Relaxed surfaces of IrCo7Pt24 (Pm-3m)

Miller indices refer to the conventional cell with roughly a = 7.8 Å. A slab's termination, or an adsorbate's site, needn't be the most stable one. Unless it was free, the lattice is the bulk crystal's, which may come from another functional.

A (111) slab (14 Co, 2 Ir and 48 Pt atoms, net moment 44.2 μB), relaxed in RPBE with the first 32 atoms held:
64
Lattice="11.0853 0 0 5.5426 9.6001 0 0 0 21.1293" pbc="T T F"
Pt 4.162 2.403 5.913
Pt 6.923 2.403 5.913
Pt 9.727 2.412 5.935
Pt 12.444 2.412 5.935
Pt 5.543 4.794 5.913
Pt 11.085 4.777 5.938
Pt 6.952 7.218 5.935
Pt 9.68 7.211 5.938
Pt 12.491 7.211 5.938
Pt 15.218 7.218 5.935
Pt 8.311 9.571 5.935
Pt 13.86 9.571 5.935
Co 0 0 5.964
Co 8.324 4.806 5.978
Co 13.847 4.806 5.978
Co 11.085 9.589 5.978
Pt 1.382 0.798 8.18
Pt 4.148 0.785 8.187
Pt 6.937 0.785 8.187
Pt 9.704 0.798 8.18
Pt 2.754 3.2 8.187
Ir 5.543 3.2 8.187
Pt 8.331 3.2 8.187
Co 11.085 3.2 8.187
Pt 4.148 5.615 8.187
Pt 6.937 5.615 8.187
Pt 9.704 5.602 8.194
Pt 12.467 5.602 8.194
Pt 5.543 8.005 8.18
Co 8.314 8 8.187
Pt 11.085 7.995 8.194
Co 13.857 8 8.187
Pt 5.543 1.593 10.437
Pt 11.085 1.612 10.395
Pt 4.151 4.003 10.437
Pt 6.934 4.003 10.437
Pt 9.704 4.002 10.431
Pt 12.466 4.002 10.431
Pt 8.318 6.403 10.431
Pt 13.853 6.403 10.431
Pt 6.939 8.794 10.395
Pt 9.699 8.795 10.431
Pt 12.472 8.795 10.431
Pt 15.232 8.794 10.395
Co 2.77 1.599 10.51
Co 8.315 1.599 10.51
Co 5.543 6.401 10.51
Co 11.085 6.4 10.51
Co 5.543 0.009 12.62
Co 2.779 4.796 12.62
Co 8.306 4.796 12.62
Ir 0 0 12.673
Pt 2.767 0.016 12.7
Pt 8.318 0.016 12.7
Pt 1.398 2.388 12.7
Pt 4.139 2.39 12.701
Pt 6.947 2.39 12.701
Pt 9.688 2.388 12.7
Pt 5.543 4.821 12.701
Pt 11.085 4.829 12.693
Pt 4.173 7.196 12.7
Pt 6.912 7.196 12.7
Pt 9.725 7.186 12.693
Pt 12.446 7.186 12.693

A (111) slab (14 Co, 2 Ir and 48 Pt atoms, net moment 44.4 μB), relaxed in RPBE with the first 32 atoms held:
64
Lattice="11.0853 0 0 5.5426 9.6001 0 0 0 21.1293" pbc="T T F"
Ir 0 0 5.928
Pt 2.77 0.021 5.92
Pt 8.315 0.021 5.92
Pt 1.403 2.389 5.92
Pt 4.136 2.388 5.921
Pt 6.949 2.388 5.921
Pt 9.682 2.389 5.92
Pt 5.543 4.824 5.921
Pt 11.085 4.833 5.932
Pt 4.176 7.191 5.92
Pt 6.91 7.191 5.92
Pt 9.728 7.184 5.932
Pt 12.442 7.184 5.932
Co 5.543 0.008 5.987
Co 2.778 4.796 5.987
Co 8.307 4.796 5.987
Co 2.771 1.6 8.18
Pt 5.543 1.59 8.165
Co 8.314 1.6 8.18
Pt 11.085 1.61 8.194
Pt 4.148 4.005 8.165
Pt 6.937 4.005 8.165
Pt 9.704 4.007 8.18
Pt 12.467 4.007 8.18
Co 5.543 6.4 8.18
Pt 8.322 6.4 8.18
Co 11.085 6.4 8.18
Pt 13.848 6.4 8.18
Pt 6.937 8.795 8.194
Pt 9.704 8.793 8.18
Pt 12.467 8.793 8.18
Pt 15.234 8.795 8.194
Pt 1.384 0.799 10.424
Pt 4.146 0.784 10.413
Pt 6.939 0.784 10.413
Pt 9.701 0.799 10.424
Pt 2.752 3.198 10.413
Pt 8.333 3.198 10.413
Pt 4.149 5.617 10.413
Pt 6.936 5.617 10.413
Pt 9.706 5.604 10.416
Pt 12.464 5.604 10.416
Pt 5.543 8.002 10.424
Pt 11.085 7.992 10.416
Ir 5.543 3.2 10.47
Co 11.085 3.193 10.486
Co 8.308 8.004 10.486
Co 13.863 8.004 10.486
Co 0 0 12.643
Co 8.323 4.805 12.628
Co 13.847 4.805 12.628
Co 11.085 9.589 12.628
Pt 4.158 2.4 12.704
Pt 6.928 2.4 12.704
Pt 9.724 2.41 12.684
Pt 12.447 2.41 12.684
Pt 5.543 4.799 12.704
Pt 11.085 4.78 12.683
Pt 6.949 7.216 12.684
Pt 9.682 7.21 12.683
Pt 12.488 7.21 12.683
Pt 15.222 7.216 12.684
Pt 8.311 9.574 12.684
Pt 13.86 9.574 12.684

A (111) slab with H2O added as an adsorbate (14 Co, 2 H, 2 Ir, 1 O and 48 Pt atoms, net moment 43.2 μB), relaxed in RPBE with the first 32 atoms held:
67
Lattice="11.0853 0 0 5.5426 9.6001 0 0 0 21.1293" pbc="T T F"
Ir 0 0 5.928
Pt 2.77 0.021 5.92
Pt 8.315 0.021 5.92
Pt 1.403 2.389 5.92
Pt 4.136 2.388 5.921
Pt 6.949 2.388 5.921
Pt 9.682 2.389 5.92
Pt 5.543 4.824 5.921
Pt 11.085 4.833 5.932
Pt 4.176 7.191 5.92
Pt 6.91 7.191 5.92
Pt 9.728 7.184 5.932
Pt 12.442 7.184 5.932
Co 5.543 0.008 5.987
Co 2.778 4.796 5.987
Co 8.307 4.796 5.987
Co 2.771 1.6 8.18
Pt 5.543 1.59 8.165
Co 8.314 1.6 8.18
Pt 11.085 1.61 8.194
Pt 4.148 4.005 8.165
Pt 6.937 4.005 8.165
Pt 9.704 4.007 8.18
Pt 12.467 4.007 8.18
Co 5.543 6.4 8.18
Pt 8.322 6.4 8.18
Co 11.085 6.4 8.18
Pt 13.848 6.4 8.18
Pt 6.937 8.795 8.194
Pt 9.704 8.793 8.18
Pt 12.467 8.793 8.18
Pt 15.234 8.795 8.194
Pt 1.386 0.801 10.417
Pt 4.143 0.786 10.409
Pt 6.937 0.786 10.412
Pt 9.702 0.8 10.42
Pt 2.754 3.208 10.432
Pt 8.331 3.199 10.412
Pt 4.142 5.611 10.431
Pt 6.934 5.619 10.409
Pt 9.708 5.605 10.41
Pt 12.47 5.599 10.43
Pt 5.542 8.001 10.419
Pt 11.085 7.99 10.41
Ir 5.541 3.201 10.462
Co 11.086 3.193 10.48
Co 8.306 8.005 10.482
Co 13.864 8.003 10.481
Co 0.002 0.001 12.64
Co 8.322 4.808 12.627
Co 11.082 9.589 12.627
Pt 4.17 2.385 12.699
Pt 6.931 2.399 12.709
Pt 9.716 2.408 12.688
Pt 12.432 2.398 12.679
Pt 5.563 4.796 12.699
Pt 11.065 4.774 12.677
Pt 6.951 7.216 12.684
Pt 9.68 7.211 12.683
Pt 12.483 7.23 12.674
Pt 15.225 7.233 12.676
Pt 8.31 9.573 12.684
Pt 13.859 9.583 12.685
Co 13.838 4.819 12.777
O 2.779 4.737 15.024
H 13.171 4.081 15.224
H 3.618 4.273 15.205

A (111) slab with H2O added as an adsorbate (14 Co, 2 H, 2 Ir, 1 O and 48 Pt atoms, net moment 43 μB), relaxed in RPBE with the first 32 atoms held:
67
Lattice="11.0853 0 0 5.5426 9.6001 0 0 0 21.1293" pbc="T T F"
Pt 4.162 2.403 5.913
Pt 6.923 2.403 5.913
Pt 9.727 2.412 5.935
Pt 12.444 2.412 5.935
Pt 5.543 4.794 5.913
Pt 11.085 4.777 5.938
Pt 6.952 7.218 5.935
Pt 9.68 7.211 5.938
Pt 12.491 7.211 5.938
Pt 15.218 7.218 5.935
Pt 8.311 9.571 5.935
Pt 13.86 9.571 5.935
Co 0 0 5.964
Co 8.324 4.806 5.978
Co 13.847 4.806 5.978
Co 11.085 9.589 5.978
Pt 1.382 0.798 8.18
Pt 4.148 0.785 8.187
Pt 6.937 0.785 8.187
Pt 9.704 0.798 8.18
Pt 2.754 3.2 8.187
Ir 5.543 3.2 8.187
Pt 8.331 3.2 8.187
Co 11.085 3.2 8.187
Pt 4.148 5.615 8.187
Pt 6.937 5.615 8.187
Pt 9.704 5.602 8.194
Pt 12.467 5.602 8.194
Pt 5.543 8.005 8.18
Co 8.314 8 8.187
Pt 11.085 7.995 8.194
Co 13.857 8 8.187
Pt 5.545 1.593 10.431
Pt 11.086 1.615 10.392
Pt 6.935 4.001 10.431
Pt 9.707 4.002 10.425
Pt 12.473 4.007 10.444
Pt 8.319 6.403 10.428
Pt 13.852 6.394 10.445
Pt 6.94 8.793 10.394
Pt 9.699 8.794 10.428
Pt 12.473 8.792 10.425
Pt 15.23 8.791 10.392
Co 2.772 1.601 10.501
Co 8.316 1.598 10.505
Pt 4.144 4.008 10.456
Co 5.542 6.399 10.501
Co 11.087 6.399 10.503
Co 5.546 0.01 12.617
Co 8.306 4.792 12.616
Ir -0.001 0 12.666
Pt 2.769 0.01 12.704
Pt 8.317 0.017 12.699
Pt 1.397 2.375 12.69
Pt 4.145 2.366 12.691
Pt 6.95 2.387 12.699
Pt 9.686 2.388 12.699
Pt 5.565 4.827 12.691
Pt 11.065 4.835 12.684
Co 13.855 4.8 12.75
Pt 4.184 7.201 12.69
Pt 6.918 7.197 12.704
Pt 9.716 7.19 12.696
Pt 12.43 7.2 12.685
O 2.816 4.767 15.015
H 2.923 3.818 15.215
H 3.684 5.163 15.219

A (111) slab with H2O added as an adsorbate (14 Co, 2 H, 2 Ir, 1 O and 48 Pt atoms, net moment 42.3 μB), relaxed in RPBE with the first 32 atoms held:
67
Lattice="11.0853 0 0 5.5426 9.6001 0 0 0 21.1293" pbc="T T F"
Pt 4.162 2.403 5.913
Pt 6.923 2.403 5.913
Pt 9.727 2.412 5.935
Pt 12.444 2.412 5.935
Pt 5.543 4.794 5.913
Pt 11.085 4.777 5.938
Pt 6.952 7.218 5.935
Pt 9.68 7.211 5.938
Pt 12.491 7.211 5.938
Pt 15.218 7.218 5.935
Pt 8.311 9.571 5.935
Pt 13.86 9.571 5.935
Co 0 0 5.964
Co 8.324 4.806 5.978
Co 13.847 4.806 5.978
Co 11.085 9.589 5.978
Pt 1.382 0.798 8.18
Pt 4.148 0.785 8.187
Pt 6.937 0.785 8.187
Pt 9.704 0.798 8.18
Pt 2.754 3.2 8.187
Ir 5.543 3.2 8.187
Pt 8.331 3.2 8.187
Co 11.085 3.2 8.187
Pt 4.148 5.615 8.187
Pt 6.937 5.615 8.187
Pt 9.704 5.602 8.194
Pt 12.467 5.602 8.194
Pt 5.543 8.005 8.18
Co 8.314 8 8.187
Pt 11.085 7.995 8.194
Co 13.857 8 8.187
Pt 5.543 1.592 10.434
Pt 11.085 1.606 10.417
Pt 4.15 4.006 10.435
Pt 6.935 4.006 10.435
Pt 9.708 4.005 10.422
Pt 12.463 4.005 10.422
Pt 8.322 6.406 10.421
Pt 13.848 6.406 10.421
Pt 6.936 8.794 10.413
Pt 9.699 8.791 10.422
Pt 12.471 8.791 10.422
Pt 15.234 8.794 10.413
Co 2.771 1.601 10.501
Co 8.315 1.601 10.501
Co 5.543 6.401 10.5
Co 11.085 6.401 10.505
Co 5.543 0.011 12.611
Co 2.781 4.799 12.613
Co 8.304 4.799 12.613
Pt 2.791 0.021 12.694
Pt 8.294 0.021 12.694
Ir 11.085 0.008 12.723
Pt 1.414 2.409 12.689
Pt 4.145 2.394 12.702
Pt 6.94 2.394 12.702
Pt 9.671 2.409 12.689
Pt 5.543 4.817 12.704
Pt 11.085 4.834 12.693
Pt 4.164 7.174 12.695
Pt 6.921 7.174 12.695
Pt 9.726 7.187 12.695
Pt 12.444 7.187 12.695
O 5.543 9.556 15.059
H 6.316 8.983 15.224
H 15.855 8.983 15.224

A (111) slab with NH3 added as an adsorbate (14 Co, 3 H, 2 Ir, 1 N and 48 Pt atoms, net moment 42.2 μB), relaxed in RPBE with the first 32 atoms held:
68
Lattice="11.0853 0 0 5.5426 9.6001 0 0 0 21.1293" pbc="T T F"
Pt 4.162 2.403 5.913
Pt 6.923 2.403 5.913
Pt 9.727 2.412 5.935
Pt 12.444 2.412 5.935
Pt 5.543 4.794 5.913
Pt 11.085 4.777 5.938
Pt 6.952 7.218 5.935
Pt 9.68 7.211 5.938
Pt 12.491 7.211 5.938
Pt 15.218 7.218 5.935
Pt 8.311 9.571 5.935
Pt 13.86 9.571 5.935
Co 0 0 5.964
Co 8.324 4.806 5.978
Co 13.847 4.806 5.978
Co 11.085 9.589 5.978
Pt 1.382 0.798 8.18
Pt 4.148 0.785 8.187
Pt 6.937 0.785 8.187
Pt 9.704 0.798 8.18
Pt 2.754 3.2 8.187
Ir 5.543 3.2 8.187
Pt 8.331 3.2 8.187
Co 11.085 3.2 8.187
Pt 4.148 5.615 8.187
Pt 6.937 5.615 8.187
Pt 9.704 5.602 8.194
Pt 12.467 5.602 8.194
Pt 5.543 8.005 8.18
Co 8.314 8 8.187
Pt 11.085 7.995 8.194
Co 13.857 8 8.187
Pt 5.543 1.591 10.433
Pt 11.085 1.605 10.42
Pt 4.149 4.005 10.433
Pt 6.936 4.005 10.433
Pt 9.709 4.003 10.421
Pt 12.462 4.003 10.421
Pt 8.321 6.407 10.421
Pt 13.849 6.407 10.421
Pt 6.933 8.798 10.42
Pt 9.698 8.791 10.421
Pt 12.473 8.791 10.421
Pt 15.238 8.798 10.42
Co 2.769 1.599 10.495
Co 8.316 1.599 10.495
Co 5.543 6.403 10.495
Co 11.085 6.4 10.504
Co 5.543 0.009 12.612
Co 2.779 4.796 12.612
Co 8.306 4.796 12.611
Pt 2.796 0.021 12.689
Pt 8.29 0.021 12.688
Pt 1.416 2.41 12.688
Pt 4.147 2.394 12.703
Pt 6.939 2.394 12.703
Pt 9.669 2.411 12.688
Pt 5.543 4.812 12.703
Pt 11.085 4.832 12.693
Pt 4.163 7.168 12.688
Pt 6.922 7.168 12.688
Pt 9.727 7.184 12.694
Pt 12.444 7.184 12.694
Ir 0 0 12.786
N 0 0 14.917
H 0.831 0.483 15.267
H 10.252 0.478 15.267
H 5.546 8.64 15.267
